Relaxed structures: P4/mmm TiAlN2(001) [rock salt (100)] on Pnma Sr3GeO(010)

13 cells of TiAlN2(001) on 2 of Sr3GeO(010), with [320] along [10-1]; the film is strained by −4.4% and −4.5% in the plane and +4.1% along its normal. The learned potential PET-MAD placed the film on the substrate, for up to three pairs of terminations. DFT then relaxed up to 6 Å on each side of the interface, with the rest of the substrate held and the rest of the film rigid, and the same atoms of each slab alone.

The interface (39 Al, 20 Ge, 78 N, 20 O, 60 Sr and 39 Ti atoms), relaxed in r2SCAN+rVV10:
256
Lattice="7.1166 7.1282 0 -7.1166 7.1282 0 0 0 51.84" pbc="T T F"
O -3.478 3.915 6.687
O 3.639 3.915 6.687
Sr -1.606 5 6.886
Sr -5.075 5.384 6.928
Sr 2.041 5.384 6.928
Sr -1.606 12.128 6.886
Sr -3.649 9.92 8.715
Sr 3.467 9.92 8.715
Sr -0.098 0.613 8.991
Ge 0.242 3.669 9.041
Ge -3.261 6.902 9.001
Ge 3.856 6.902 9.001
Sr -0.098 7.742 8.991
Ge 0.242 10.797 9.041
Sr -1.58 5.107 11.137
Sr -5.11 5.509 11.123
Sr 2.006 5.509 11.123
Sr -1.58 12.235 11.137
O 0.027 0.052 11.459
O 0.027 7.18 11.459
O -3.538 10.638 11.531
O 3.579 10.637 11.531
Sr 1.606 1.997 11.821
Sr -1.987 8.707 11.816
Sr 5.129 8.707 11.816
Sr 1.606 9.125 11.821
Ge -0.117 3.537 14.015
Sr -3.513 3.969 14.015
Sr 3.603 3.969 14.015
Sr 0.045 6.723 14.015
Ge -3.675 7.155 14.015
Ge 3.441 7.155 14.015
Ge -0.117 10.665 14.015
Sr 0.045 13.851 14.015
Sr 1.608 1.954 16.238
Sr -1.95 8.738 16.238
Sr 5.166 8.738 16.238
Sr 1.608 9.082 16.238
O 0 0 16.532
O -3.558 3.564 16.532
O 3.558 3.564 16.532
O 0 7.128 16.532
Sr -1.608 5.174 16.827
Sr -5.166 5.518 16.827
Sr 1.95 5.518 16.827
Sr -1.608 12.302 16.827
Sr -0.045 0.405 19.049
Ge 0.117 3.591 19.049
Ge -3.441 7.101 19.049
Ge 3.675 7.101 19.049
Sr -0.045 7.533 19.049
Sr -3.603 10.287 19.049
Sr 3.513 10.287 19.049
Ge 0.117 10.719 19.049
Sr -1.608 5.174 21.272
Sr -5.166 5.518 21.272
Sr 1.95 5.518 21.272
Sr -1.608 12.302 21.272
O 0 0 21.566
O -3.558 3.564 21.566
O 3.558 3.564 21.566
O 0 7.128 21.566
Sr 1.608 1.954 21.861
Sr -1.95 8.738 21.861
Sr 5.166 8.738 21.861
Sr 1.608 9.082 21.861
Ge -0.117 3.537 24.084
Sr -3.513 3.969 24.084
Sr 3.603 3.969 24.084
Sr 0.045 6.723 24.084
Ge -3.675 7.155 24.084
Ge 3.441 7.155 24.084
Ge -0.117 10.665 24.084
Sr 0.045 13.851 24.084
Sr 1.607 1.927 26.286
Sr -1.915 8.737 26.262
Sr 5.127 8.77 26.257
Sr 1.659 9.097 26.27
O 3.562 10.68 26.526
O 0.054 7.158 26.613
O -3.562 10.616 26.623
O -0.06 0.061 26.659
Sr -1.612 5.121 26.897
Sr -5.155 5.503 26.919
Sr 1.94 5.453 26.93
Sr -1.645 12.292 26.918
Ge -3.138 6.929 28.921
Ge 0.273 10.794 28.927
Ge 0.174 3.667 29.042
Sr -0.393 0.694 29.15
Sr 0.028 7.72 29.079
Ge 3.623 6.948 29.155
Sr -3.68 9.848 29.259
Sr 3.329 10.046 29.587
Sr -5.154 5.963 30.913
Sr -1.612 11.965 30.98
Sr 1.942 5.098 31.243
Sr -1.571 5.174 31.218
O -3.484 10.524 31.689
O -3.706 4.311 31.867
N 0.267 5.314 33.196
N -1.342 11.334 33.41
N -5.146 6.407 33.471
Ti -3.08 10.232 33.461
Ti -4.014 4.655 33.649
Ti 0.299 12.43 33.779
Ti -0.737 6.846 34.205
Ti -3.574 7.427 34.224
Ti -6.243 7.947 34.188
Ti -0.334 9.731 34.22
N 3.58 7.378 34.315
N -1.95 8.619 34.271
N 1.415 10.846 34.344
N -0.24 2.489 34.398
N -2.944 3.065 34.429
Ti 1.333 3.66 34.356
Ti -1.265 4.17 34.418
N 3.058 4.638 34.403
Ti 4.718 5.716 34.366
N -2.469 5.772 34.387
Ti 1.853 6.32 34.394
N 0.814 8.037 34.394
Ti 5.248 8.497 34.392
N -4.642 9.13 34.395
Ti 2.495 9.068 34.39
N 6.406 6.789 34.554
Al -1.927 8.608 36.271
Al 1.388 10.849 36.283
Al -3.017 3.113 36.434
Al 3.072 4.638 36.4
Al -2.481 5.817 36.377
Al 0.804 8.03 36.449
Al -4.593 9.098 36.356
Al -0.224 2.49 36.497
N 1.41 3.592 36.549
N -1.357 4.156 36.546
Al 0.291 5.271 36.504
N 4.686 5.768 36.536
N 1.961 6.355 36.529
Al 6.383 6.845 36.47
N -0.847 6.954 36.515
N -3.549 7.448 36.478
Al 3.594 7.428 36.504
N -6.24 7.985 36.538
N 5.23 8.524 36.507
N 2.478 9.111 36.491
N -0.252 9.685 36.477
N -4.094 4.736 36.605
N -2.973 10.178 36.645
Al -5.176 6.344 36.697
Al -1.33 11.275 36.7
N 0.318 12.38 36.676
Ti 2.492 9.109 38.649
Ti 0.854 0.896 38.726
N -0.249 2.522 38.716
N -2.986 3.066 38.743
Ti 1.417 3.603 38.684
Ti -1.356 4.156 38.679
Ti -4.072 4.689 38.722
N 0.292 5.265 38.731
Ti 4.665 5.813 38.715
N -5.167 6.358 38.747
Ti 1.946 6.361 38.659
Ti -0.821 6.926 38.652
Ti -3.515 7.477 38.71
N 3.582 7.451 38.707
N 0.843 7.993 38.702
Ti 5.213 8.552 38.675
Ti -0.241 9.63 38.713
Ti -2.997 10.17 38.722
N -1.338 11.291 38.732
N 3.036 4.711 38.806
N -2.44 5.813 38.791
N 6.328 6.9 38.788
N -4.63 9.092 38.812
Ti 0.316 12.374 38.767
N -1.878 8.555 38.863
N 1.393 10.741 38.878
N 0.848 0.873 40.915
Al -0.247 2.518 40.915
Al -2.984 3.067 40.915
N 1.395 3.615 40.915
N -1.342 4.163 40.915
N -4.079 4.712 40.915
Al 3.037 4.712 40.915
Al 0.3 5.26 40.915
Al -2.437 5.808 40.915
N 4.68 5.808 40.915
Al -5.174 6.356 40.915
N 1.942 6.356 40.915
N -0.795 6.905 40.915
Al 6.322 6.905 40.915
N -3.532 7.453 40.915
Al 3.585 7.453 40.915
Al 0.848 8.001 40.915
Al -1.889 8.55 40.915
N 5.227 8.55 40.915
Al -4.627 9.098 40.915
N 2.49 9.098 40.915
N -0.247 9.646 40.915
N -2.984 10.195 40.915
Al 1.395 10.743 40.915
Al -1.342 11.291 40.915
N 0.3 12.388 40.915
Ti 0.847 0.873 43.078
N -0.248 2.518 43.079
N -2.985 3.066 43.079
Ti 1.394 3.614 43.078
Ti -1.343 4.162 43.078
Ti -4.08 4.711 43.078
N 3.037 4.711 43.079
N 0.299 5.259 43.079
N -2.438 5.808 43.079
Ti 4.679 5.807 43.078
N -5.175 6.356 43.079
Ti 1.942 6.356 43.078
Ti -0.796 6.904 43.078
N 6.321 6.904 43.079
Ti -3.533 7.452 43.078
N 3.584 7.452 43.079
N 0.847 8.001 43.079
N -1.89 8.549 43.079
Ti 5.226 8.549 43.078
N -4.627 9.098 43.079
Ti 2.489 9.097 43.078
Ti -0.248 9.646 43.078
Ti -2.985 10.194 43.078
N 1.394 10.742 43.079
N -1.343 11.291 43.079
Ti 0.299 12.387 43.078
Al -0.246 2.521 45.233
Al -2.983 3.069 45.233
Al 3.038 4.714 45.233
Al 0.301 5.263 45.233
Al -2.436 5.811 45.233
Al -5.173 6.359 45.233
Al 6.323 6.907 45.233
Al 3.586 7.456 45.233
Al 0.849 8.004 45.233
Al -1.889 8.552 45.233
Al -4.626 9.101 45.233
Al 1.396 10.746 45.233
Al -1.341 11.294 45.233
N 0.851 0.874 45.317
N 1.398 3.616 45.317
N -1.339 4.164 45.317
N -4.076 4.713 45.317
N 4.683 5.809 45.317
N 1.946 6.358 45.317
N -0.791 6.906 45.317
N -3.529 7.454 45.317
N 5.23 8.551 45.317
N 2.493 9.099 45.317
N -0.244 9.648 45.317
N -2.981 10.196 45.317
N 0.303 12.389 45.317

The strained slab of P4/mmm TiAlN2(001) [rock salt (100)] alone (39 Al, 78 N and 39 Ti atoms), relaxed in r2SCAN+rVV10:
156
Lattice="7.1166 7.1282 0 -7.1166 7.1282 0 0 0 24" pbc="T T F"
N -0.239 2.446 6.538
N -2.976 2.994 6.531
Ti 1.403 3.543 6.548
Ti -1.335 4.091 6.548
Ti -4.071 4.639 6.548
N 3.045 4.639 6.528
N 0.308 5.187 6.539
N -2.429 5.736 6.533
Ti 4.688 5.736 6.547
N -5.166 6.284 6.539
Ti 1.95 6.284 6.548
Ti -0.787 6.833 6.547
N 6.33 6.832 6.527
Ti -3.524 7.381 6.548
N 3.593 7.381 6.544
Ti -6.261 7.929 6.547
N 0.856 7.929 6.53
N -1.882 8.477 6.536
Ti 5.235 8.477 6.547
N -4.619 9.026 6.535
Ti 2.498 9.026 6.548
Ti -0.239 9.574 6.548
Ti -2.977 10.122 6.548
N 1.403 10.671 6.535
N -1.334 11.219 6.54
Ti 0.308 12.316 6.547
Al -0.239 2.446 8.679
Al -2.976 2.994 8.68
N 1.404 3.542 8.679
N -1.335 4.09 8.679
N -4.071 4.639 8.679
Al 3.045 4.639 8.681
Al 0.308 5.187 8.678
Al -2.429 5.736 8.68
N 4.688 5.735 8.679
Al -5.166 6.284 8.678
N 1.95 6.284 8.679
N -0.786 6.833 8.679
Al 6.33 6.832 8.681
N -3.524 7.38 8.679
Al 3.593 7.381 8.678
N -6.261 7.929 8.679
Al 0.856 7.929 8.681
Al -1.882 8.477 8.679
N 5.236 8.477 8.679
Al -4.619 9.026 8.68
N 2.498 9.026 8.679
N -0.239 9.573 8.679
N -2.977 10.123 8.679
Al 1.403 10.671 8.68
Al -1.334 11.219 8.678
N 0.308 12.316 8.679
N -0.239 2.446 10.863
N -2.977 2.994 10.862
Ti 1.403 3.542 10.864
Ti -1.334 4.091 10.864
Ti -4.072 4.639 10.864
N 3.045 4.639 10.861
N 0.308 5.187 10.863
N -2.429 5.736 10.862
Ti 4.687 5.736 10.864
N -5.166 6.284 10.864
Ti 1.95 6.284 10.864
Ti -0.787 6.832 10.864
N 6.33 6.832 10.861
Ti -3.524 7.381 10.864
N 3.593 7.38 10.864
Ti -6.261 7.929 10.864
N 0.855 7.929 10.862
N -1.882 8.477 10.863
Ti 5.235 8.477 10.864
N -4.619 9.026 10.863
Ti 2.498 9.025 10.864
Ti -0.239 9.574 10.864
Ti -2.976 10.122 10.864
N 1.403 10.67 10.863
N -1.334 11.219 10.864
Ti 0.308 12.315 10.864
Al -0.239 2.446 13.045
Al -2.977 2.994 13.045
N 1.403 3.542 13.045
N -1.334 4.091 13.045
N -4.071 4.639 13.045
Al 3.045 4.639 13.045
Al 0.308 5.187 13.045
Al -2.429 5.736 13.045
N 4.687 5.736 13.045
Al -5.166 6.284 13.045
N 1.95 6.284 13.045
N -0.787 6.832 13.045
Al 6.33 6.832 13.045
N -3.524 7.381 13.045
Al 3.593 7.381 13.045
N -6.261 7.929 13.045
Al 0.855 7.929 13.045
Al -1.882 8.477 13.045
N 5.235 8.477 13.045
Al -4.619 9.026 13.045
N 2.498 9.025 13.045
N -0.239 9.574 13.045
N -2.977 10.122 13.045
Al 1.403 10.671 13.045
Al -1.334 11.219 13.045
N 0.308 12.316 13.045
N -0.24 2.445 15.21
N -2.977 2.994 15.21
Ti 1.402 3.542 15.209
Ti -1.335 4.09 15.209
Ti -4.072 4.638 15.209
N 3.044 4.638 15.21
N 0.307 5.187 15.21
N -2.43 5.735 15.21
Ti 4.686 5.735 15.209
N -5.167 6.283 15.21
Ti 1.949 6.283 15.209
Ti -0.788 6.832 15.209
N 6.329 6.832 15.21
Ti -3.525 7.38 15.209
N 3.592 7.38 15.21
Ti -6.262 7.928 15.209
N 0.855 7.928 15.21
N -1.883 8.477 15.21
Ti 5.234 8.476 15.209
N -4.62 9.025 15.21
Ti 2.497 9.025 15.209
Ti -0.24 9.573 15.209
Ti -2.977 10.121 15.209
N 1.402 10.67 15.21
N -1.335 11.218 15.21
Ti 0.307 12.315 15.209
Al -0.239 2.448 17.364
Al -2.976 2.997 17.364
N 1.406 3.544 17.448
N -1.331 4.092 17.448
N -4.068 4.64 17.448
Al 3.046 4.642 17.364
Al 0.309 5.19 17.364
Al -2.428 5.738 17.364
N 4.691 5.737 17.448
Al -5.165 6.287 17.364
N 1.953 6.285 17.448
N -0.784 6.834 17.448
Al 6.331 6.835 17.364
N -3.521 7.382 17.448
Al 3.593 7.383 17.364
N -6.258 7.93 17.448
Al 0.856 7.932 17.364
Al -1.881 8.48 17.364
N 5.238 8.478 17.448
Al -4.618 9.028 17.364
N 2.501 9.027 17.448
N -0.236 9.575 17.448
N -2.974 10.123 17.448
Al 1.404 10.673 17.364
Al -1.333 11.222 17.364
N 0.311 12.317 17.448

The interface (39 Al, 20 Ge, 78 N, 20 O, 60 Sr and 39 Ti atoms), relaxed in r2SCAN+rVV10:
256
Lattice="7.1166 7.1282 0 -7.1166 7.1282 0 0 0 51.2" pbc="T T F"
O -3.478 3.915 6.556
O 3.639 3.915 6.556
Sr -1.606 5 6.754
Sr -5.075 5.384 6.797
Sr 2.041 5.384 6.797
Sr -1.606 12.128 6.754
Sr -3.649 9.92 8.583
Sr 3.467 9.92 8.583
Sr -0.098 0.613 8.859
Ge 0.242 3.669 8.91
Ge -3.261 6.902 8.87
Ge 3.856 6.902 8.87
Sr -0.098 7.742 8.859
Ge 0.242 10.797 8.91
Sr -1.58 5.107 11.006
Sr -5.11 5.509 10.991
Sr 2.006 5.509 10.991
Sr -1.58 12.235 11.006
O 0.027 0.052 11.327
O 0.027 7.18 11.327
O -3.538 10.638 11.399
O 3.579 10.637 11.399
Sr 1.606 1.997 11.689
Sr -1.987 8.707 11.685
Sr 5.129 8.707 11.685
Sr 1.606 9.125 11.689
Ge -0.117 3.537 13.883
Sr -3.513 3.969 13.883
Sr 3.603 3.969 13.883
Sr 0.045 6.723 13.883
Ge -3.675 7.155 13.883
Ge 3.441 7.155 13.883
Ge -0.117 10.665 13.883
Sr 0.045 13.851 13.883
Sr 1.608 1.954 16.106
Sr -1.95 8.738 16.106
Sr 5.166 8.738 16.106
Sr 1.608 9.082 16.106
O 0 0 16.4
O -3.558 3.564 16.4
O 3.558 3.564 16.4
O 0 7.128 16.4
Sr -1.608 5.174 16.695
Sr -5.166 5.518 16.695
Sr 1.95 5.518 16.695
Sr -1.608 12.302 16.695
Sr -0.045 0.405 18.918
Ge 0.117 3.591 18.918
Ge -3.441 7.101 18.918
Ge 3.675 7.101 18.918
Sr -0.045 7.533 18.918
Sr -3.603 10.287 18.918
Sr 3.513 10.287 18.918
Ge 0.117 10.719 18.918
Sr -1.608 5.174 21.14
Sr -5.166 5.518 21.14
Sr 1.95 5.518 21.14
Sr -1.608 12.302 21.14
O 0 0 21.435
O -3.558 3.564 21.435
O 3.558 3.564 21.435
O 0 7.128 21.435
Sr 1.608 1.954 21.729
Sr -1.95 8.738 21.729
Sr 5.166 8.738 21.729
Sr 1.608 9.082 21.729
Ge -0.117 3.537 23.952
Sr -3.513 3.969 23.952
Sr 3.603 3.969 23.952
Sr 0.045 6.723 23.952
Ge -3.675 7.155 23.952
Ge 3.441 7.155 23.952
Ge -0.117 10.665 23.952
Sr 0.045 13.851 23.952
Sr 1.626 1.941 26.131
Sr -1.922 8.709 26.113
Sr 5.104 8.752 26.08
Sr 1.629 9.113 26.124
O 3.559 10.661 26.395
O -0.053 0.075 26.51
O 0.064 7.15 26.504
O -3.54 10.617 26.471
Sr -1.593 5.085 26.781
Sr -5.147 5.49 26.779
Sr 1.98 5.463 26.832
Sr -1.629 12.27 26.786
Ge -3.189 6.901 28.789
Ge 0.243 10.782 28.819
Sr -0.354 0.715 28.898
Ge 0.221 3.716 28.997
Sr 0.042 7.68 28.953
Ge 3.722 6.87 29.108
Sr -3.544 9.847 29.102
Sr 3.282 10.017 29.445
Sr -5.205 5.989 30.818
Sr -1.734 5.202 31.013
Sr -1.471 11.91 31.025
Sr 2.134 4.987 31.131
O -3.222 10.406 31.43
O -3.845 4.275 31.497
Al -3.058 9.962 33.155
Al -4.043 4.346 33.267
N -5.184 6.111 33.622
N 0.296 5.009 33.729
N -2.407 5.543 33.711
N -1.898 8.318 33.699
N -4.649 8.863 33.733
N -1.35 11.08 33.682
N -0.265 2.264 33.836
N 2.985 4.508 33.792
N 6.299 6.663 33.752
Al -3.531 7.218 33.847
N 3.57 7.205 33.846
N 0.844 7.745 33.81
Al 5.21 8.294 33.844
Al -0.273 9.404 33.838
N 4.139 9.909 33.824
N 1.397 10.473 33.775
Al 1.383 3.346 33.943
Al -0.795 6.677 33.913
Al -6.287 7.771 33.856
Al 2.481 8.842 33.897
Al 0.325 12.127 33.92
Al -1.352 3.88 33.974
Al 4.644 5.563 33.98
Al 1.927 6.14 34.031
N -3.539 7.2 35.858
Ti -0.26 2.258 36.029
N 1.38 3.361 35.986
N -1.352 3.916 35.993
Ti 3.049 4.428 36.01
Ti 0.284 5.005 36.04
Ti -2.482 5.546 35.966
N 4.674 5.561 35.99
Ti -5.149 6.09 35.963
N -0.817 6.662 36.016
Ti 6.313 6.655 36.014
Ti 3.581 7.218 36.041
N -6.262 7.743 36.017
Ti 0.828 7.778 36.036
Ti -1.935 8.331 35.959
N 2.472 8.844 36.007
Ti -4.599 8.859 35.965
N -0.257 9.406 35.964
Ti 4.104 9.957 36.01
Ti 1.416 10.505 35.976
Ti -1.381 11.016 35.973
N 0.288 12.137 35.954
N 1.926 6.102 36.068
N 5.223 8.304 36.081
N -4.094 4.463 36.191
N -2.992 9.945 36.203
N -0.252 2.271 38.21
Al 1.39 3.357 38.203
Al -1.36 3.916 38.202
Al -4.092 4.465 38.179
N 3.02 4.466 38.215
N 0.284 5.006 38.202
N -2.444 5.569 38.2
Al 4.672 5.551 38.201
N -5.185 6.115 38.193
Al 1.932 6.105 38.184
N 6.315 6.649 38.199
Al -0.817 6.66 38.173
Al -3.542 7.204 38.236
N 3.575 7.202 38.217
Al -6.269 7.747 38.171
N 0.833 7.755 38.207
N -1.899 8.291 38.2
Al 5.219 8.301 38.19
N -4.641 8.835 38.205
Al 2.477 8.856 38.206
Al -0.264 9.402 38.194
Al -2.994 9.94 38.185
N 4.126 9.94 38.221
N 1.372 10.488 38.208
N -1.342 11.05 38.2
Al 0.294 12.135 38.188
Ti -0.258 2.268 40.386
N 1.384 3.364 40.386
N -1.353 3.913 40.386
N -4.09 4.461 40.386
Ti 3.027 4.461 40.386
Ti 0.29 5.009 40.386
Ti -2.448 5.558 40.386
N 4.669 5.558 40.386
Ti -5.185 6.106 40.386
N 1.932 6.106 40.386
N -0.805 6.654 40.386
Ti 6.311 6.654 40.386
N -3.542 7.203 40.386
Ti 3.574 7.203 40.386
N -6.28 7.751 40.386
Ti 0.837 7.751 40.386
Ti -1.9 8.299 40.386
N 5.216 8.299 40.386
Ti -4.637 8.848 40.386
N 2.479 8.848 40.386
N -0.258 9.396 40.386
N -2.995 9.944 40.386
Ti 4.121 9.944 40.386
Ti 1.384 10.492 40.386
Ti -1.353 11.041 40.386
N 0.29 12.137 40.386
N -0.259 2.27 42.533
Al 1.382 3.367 42.526
Al -1.355 3.916 42.526
Al -4.092 4.464 42.526
N 3.025 4.464 42.533
N 0.288 5.012 42.533
N -2.449 5.56 42.533
Al 4.667 5.561 42.526
N -5.186 6.109 42.533
Al 1.929 6.109 42.526
Al -0.808 6.657 42.526
N 6.31 6.657 42.533
Al -3.545 7.206 42.526
N 3.573 7.205 42.533
Al -6.282 7.754 42.526
N 0.836 7.753 42.533
N -1.901 8.302 42.533
Al 5.214 8.302 42.526
N -4.638 8.85 42.533
Al 2.477 8.851 42.526
Al -0.26 9.399 42.526
Al -2.997 9.947 42.526
N 4.12 9.947 42.533
N 1.383 10.495 42.533
N -1.354 11.043 42.533
Al 0.287 12.14 42.526
Ti -0.261 2.272 44.598
Ti 3.024 4.465 44.598
Ti 0.287 5.013 44.598
Ti -2.45 5.562 44.598
Ti -5.187 6.11 44.598
Ti 6.308 6.658 44.598
Ti 3.571 7.206 44.598
Ti 0.834 7.755 44.598
Ti -1.903 8.303 44.598
Ti -4.64 8.852 44.598
Ti 4.119 9.948 44.598
Ti 1.382 10.496 44.598
Ti -1.355 11.045 44.598
N 1.381 3.369 44.72
N -1.356 3.917 44.72
N -4.093 4.465 44.72
N 4.666 5.562 44.72
N 1.929 6.11 44.72
N -0.808 6.659 44.72
N -3.545 7.207 44.72
N -6.283 7.755 44.72
N 5.213 8.304 44.72
N 2.476 8.852 44.72
N -0.261 9.4 44.72
N -2.998 9.949 44.72
N 0.287 12.142 44.72

The strained slab of P4/mmm TiAlN2(001) [rock salt (100)] alone (39 Al, 78 N and 39 Ti atoms), relaxed in r2SCAN+rVV10:
156
Lattice="7.1166 7.1282 0 -7.1166 7.1282 0 0 0 24" pbc="T T F"
N -0.263 2.26 6.514
N 3.021 4.453 6.514
N 0.284 5.001 6.514
N -2.453 5.55 6.514
N -5.19 6.098 6.514
N 6.306 6.646 6.514
N 3.569 7.195 6.514
N 0.831 7.743 6.514
N -1.905 8.291 6.514
N -4.643 8.839 6.514
N 4.116 9.936 6.514
N 1.379 10.485 6.514
N -1.358 11.033 6.514
Al 1.379 3.356 6.611
Al -1.358 3.905 6.611
Al -4.095 4.453 6.611
Al 4.664 5.55 6.611
Al 1.926 6.098 6.611
Al -0.811 6.646 6.611
Al -3.548 7.195 6.611
Al -6.285 7.743 6.611
Al 5.211 8.291 6.611
Al 2.474 8.839 6.611
Al -0.263 9.388 6.611
Al -3 9.936 6.611
Al 0.284 12.13 6.611
Ti -0.263 2.26 8.743
N 1.379 3.356 8.747
N -1.358 3.905 8.747
N -4.095 4.453 8.747
Ti 3.021 4.453 8.743
Ti 0.284 5.001 8.743
Ti -2.453 5.55 8.743
N 4.664 5.55 8.747
Ti -5.19 6.098 8.743
N 1.926 6.098 8.747
N -0.811 6.646 8.747
Ti 6.306 6.646 8.743
N -3.548 7.195 8.747
Ti 3.569 7.195 8.743
N -6.285 7.743 8.747
Ti 0.832 7.743 8.743
Ti -1.905 8.291 8.743
N 5.211 8.291 8.747
Ti -4.643 8.839 8.743
N 2.474 8.839 8.747
N -0.263 9.388 8.747
N -3 9.936 8.747
Ti 4.116 9.936 8.743
Ti 1.379 10.484 8.743
Ti -1.358 11.033 8.743
N 0.284 12.129 8.747
N -0.263 2.26 10.932
Al 1.379 3.356 10.923
Al -1.358 3.905 10.924
Al -4.095 4.453 10.923
N 3.022 4.453 10.932
N 0.284 5.001 10.932
N -2.453 5.549 10.932
Al 4.664 5.549 10.924
N -5.19 6.098 10.932
Al 1.927 6.098 10.924
Al -0.811 6.646 10.924
N 6.306 6.646 10.932
Al -3.548 7.194 10.924
N 3.569 7.194 10.932
Al -6.285 7.743 10.924
N 0.832 7.743 10.932
N -1.905 8.291 10.932
Al 5.211 8.291 10.923
N -4.643 8.839 10.932
Al 2.474 8.839 10.924
Al -0.263 9.388 10.923
Al -3 9.936 10.923
N 4.116 9.936 10.932
N 1.379 10.484 10.932
N -1.358 11.033 10.932
Al 0.284 12.129 10.924
Ti -0.263 2.259 13.109
N 1.379 3.356 13.109
N -1.358 3.904 13.109
N -4.095 4.453 13.109
Ti 3.022 4.453 13.109
Ti 0.284 5.001 13.109
Ti -2.453 5.549 13.109
N 4.664 5.549 13.109
Ti -5.19 6.098 13.109
N 1.927 6.098 13.109
N -0.81 6.646 13.109
Ti 6.306 6.646 13.109
N -3.547 7.194 13.109
Ti 3.569 7.194 13.109
N -6.285 7.743 13.109
Ti 0.832 7.743 13.109
Ti -1.905 8.291 13.109
N 5.211 8.291 13.109
Ti -4.642 8.839 13.109
N 2.474 8.839 13.109
N -0.263 9.387 13.109
N -3 9.936 13.109
Ti 4.116 9.936 13.109
Ti 1.379 10.484 13.109
Ti -1.358 11.032 13.109
N 0.284 12.129 13.109
Al 1.377 3.359 15.249
Al -1.36 3.907 15.249
Al -4.097 4.456 15.249
Al 4.662 5.552 15.249
Al 1.924 6.101 15.249
Al -0.813 6.649 15.249
Al -3.55 7.197 15.249
Al -6.287 7.746 15.249
Al 5.209 8.294 15.249
Al 2.472 8.842 15.249
Al -0.265 9.391 15.249
Al -3.002 9.939 15.249
Al 0.282 12.132 15.249
N -0.264 2.262 15.256
N 3.02 4.455 15.256
N 0.283 5.004 15.256
N -2.454 5.552 15.256
N -5.191 6.1 15.256
N 6.305 6.649 15.256
N 3.568 7.197 15.256
N 0.831 7.745 15.256
N -1.906 8.293 15.256
N -4.643 8.842 15.256
N 4.115 9.938 15.256
N 1.378 10.487 15.256
N -1.359 11.035 15.256
Ti -0.266 2.263 17.322
Ti 3.019 4.457 17.322
Ti 0.282 5.005 17.322
Ti -2.455 5.553 17.322
Ti -5.192 6.102 17.322
Ti 6.303 6.65 17.322
Ti 3.566 7.198 17.322
Ti 0.829 7.747 17.322
Ti -1.908 8.295 17.322
Ti -4.645 8.843 17.322
Ti 4.114 9.94 17.322
Ti 1.377 10.488 17.322
Ti -1.361 11.037 17.322
N 1.376 3.36 17.443
N -1.361 3.909 17.443
N -4.098 4.457 17.443
N 4.661 5.554 17.443
N 1.924 6.102 17.443
N -0.813 6.65 17.443
N -3.55 7.199 17.443
N -6.288 7.747 17.443
N 5.208 8.295 17.443
N 2.471 8.844 17.443
N -0.266 9.392 17.443
N -3.003 9.94 17.443
N 0.282 12.134 17.443
